Relaxed surfaces of CuAlS2 (I-42d)

Miller indices refer to the conventional cell with roughly a = 5.3 Å, c = 10.4 Å. A slab's termination, or an adsorbate's site, needn't be the most stable one. Unless it was free, the lattice is the bulk crystal's, which may come from another functional.

A (101) slab (10 Al, 10 Cu and 20 S atoms), relaxed in r2SCAN+rVV10 with the first 16 atoms held:
40
Lattice="5.2767 0 0 -2.6383 5.8525 0 0 0 37.0733" pbc="T T F"
Al 0 2.284 14.135
S 3.989 0.524 14.724
Al 2.638 4.616 15.313
S 1.319 2.87 15.873
Cu 2.638 1.095 16.49
S -1.351 5.187 17.079
Cu 0 3.426 17.668
S 3.957 1.652 18.285
Al 2.638 5.758 18.845
S 1.351 3.998 19.434
Al 2.638 2.237 20.023
S 1.319 0.491 20.583
Cu 0 4.569 21.2
S 3.926 2.808 21.789
Cu 0 1.048 22.378
S 1.319 5.125 22.995
S 0.993 4.018 7.379
Cu 2.56 5.329 7.921
Cu 2.353 2.754 8.602
S 1.429 0.638 8.895
Al 0.098 4.645 9.314
S -1.234 2.921 10.027
Al 0.012 1.12 10.614
S 1.314 5.244 11.159
Cu 2.643 3.472 11.76
S 1.294 1.714 12.376
Cu 0.004 5.8 12.957
S -1.322 4.028 13.571
Al 2.633 3.377 23.556
S 1.345 1.616 24.149
Al 0.011 5.716 24.738
S -1.312 3.969 25.288
Cu -0.009 2.184 25.954
S 3.924 0.407 26.515
Cu 2.74 4.563 27.153
S 1.41 2.75 27.649
Al 2.657 0.936 28.346
Al -0.398 3.163 28.854
S -1.332 5.137 29.01
S 3.964 1.583 29.996
